Relaxed point defects in Pd3In7 (Im-3m)

Each is one defect in a periodic cell, named by the atoms that it adds and removes. Nearby atoms may have rearranged, and its site needn't be the most stable one. Unless it was free, the lattice is the bulk crystal's, which may come from another functional.

One interstitial H atom (HIn28Pd12), relaxed in r2SCAN with the lattice free:
41
Lattice="-9.5195 0 0 0 -9.5195 0 0 0 9.5132" pbc="T T T"
In -4.762 -7.154 0.003
In -7.151 -4.764 0.003
In -2.372 -4.764 0.003
In -4.762 -2.375 0.003
In -7.994 -7.997 1.488
In -1.529 -7.997 1.488
Pd -4.762 -4.764 1.48
In -7.994 -1.532 1.488
In -1.529 -1.532 1.488
In -0.002 -4.764 2.37
In -4.762 -0.005 2.37
H -4.762 -4.764 3.121
In -6.397 -6.4 3.242
In -3.126 -6.4 3.242
In -6.397 -3.129 3.242
In -3.126 -3.129 3.242
Pd -0.002 -0.005 3.29
Pd -4.762 -8.076 4.749
Pd -8.073 -4.764 4.749
Pd -1.45 -4.764 4.749
Pd -4.762 -1.453 4.749
In -0.002 -7.149 4.76
In -0.002 -2.38 4.76
In -7.146 -0.005 4.76
In -2.377 -0.005 4.76
Pd -0.002 -0.005 6.188
In -6.297 -6.3 6.317
In -3.226 -6.3 6.317
In -6.297 -3.229 6.317
In -3.226 -3.229 6.317
In -0.002 -4.764 7.122
In -4.762 -0.005 7.122
In -7.975 -7.978 7.941
In -1.548 -7.978 7.941
In -7.975 -1.551 7.941
In -1.548 -1.551 7.941
Pd -4.762 -4.764 8.121
Pd -0.002 -6.208 9.495
Pd -0.002 -3.321 9.495
Pd -6.205 -0.005 9.495
Pd -3.318 -0.005 9.495
